Relaxed structures from a DFT study of gaseous In(iPr)2; name: diisopropylindium

They can include metastable forms and fragments. An ion may have rearranged or come apart. Learned potentials proposed many of the starting structures.

The neutral form of In(iPr)2 (6 C, 14 H and 1 In atoms, doublet), relaxed in ωB97X-D3(BJ):
21
pbc="F F F"
In -0.189 -0.874 -1.589
C 1.462 1.726 -1.274
C 1.671 0.223 -1.057
C 2.071 -0.093 0.388
H 0.646 2.122 -0.645
H 2.372 2.3 -1.014
H 1.216 1.965 -2.323
H 2.466 -0.128 -1.736
H 2.25 -1.17 0.548
H 2.999 0.437 0.674
H 1.292 0.219 1.105
C -1.967 0.58 0.496
C -1.804 -0.838 -0.059
C -1.487 -1.85 1.047
H -1.046 0.935 0.988
H -2.222 1.312 -0.289
H -2.772 0.625 1.255
H -2.738 -1.139 -0.561
H -1.411 -2.88 0.66
H -0.535 -1.617 1.557
H -2.273 -1.853 1.826

The cation of In(iPr)2 (6 C, 14 H and 1 In atoms, charge +1, singlet), relaxed in ωB97X-D3(BJ):
21
pbc="F F F"
In 0.163 -0.014 0.106
C 0.395 0.632 -2.822
C 1.303 0.543 -1.589
C 2.476 -0.43 -1.769
H -0.423 1.36 -2.699
H -0.047 -0.344 -3.083
H 0.991 0.957 -3.691
H 1.69 1.547 -1.343
H 2.135 -1.456 -1.98
H 3.085 -0.11 -2.63
H 3.144 -0.46 -0.893
C -0.579 0.267 3.006
C -0.995 -0.569 1.789
C -2.489 -0.452 1.457
H -1.16 -0.055 3.886
H -0.783 1.341 2.861
H 0.487 0.149 3.261
H -0.738 -1.628 1.964
H -3.082 -0.779 2.327
H -2.785 0.586 1.237
H -2.787 -1.085 0.605

The anion of In(iPr)2 (6 C, 14 H and 1 In atoms, charge -1, singlet), relaxed in ωB97X-D3(BJ):
21
pbc="F F F"
In 1.233 -0.75 0.679
C 1.689 -0.558 -2.529
C 0.846 0.094 -1.436
C 1.098 1.601 -1.379
H 1.475 -1.638 -2.624
H 2.769 -0.474 -2.301
H 1.539 -0.103 -3.536
H -0.227 -0.072 -1.658
H 2.143 1.824 -1.08
H 0.941 2.115 -2.355
H 0.442 2.099 -0.642
C -1.859 -1.136 0.959
C -0.848 -0.092 1.435
C -0.932 0.094 2.948
H -2.906 -0.916 1.271
H -1.622 -2.14 1.364
H -1.864 -1.23 -0.143
H -1.082 0.871 0.938
H -1.954 0.354 3.309
H -0.633 -0.831 3.479
H -0.25 0.888 3.302
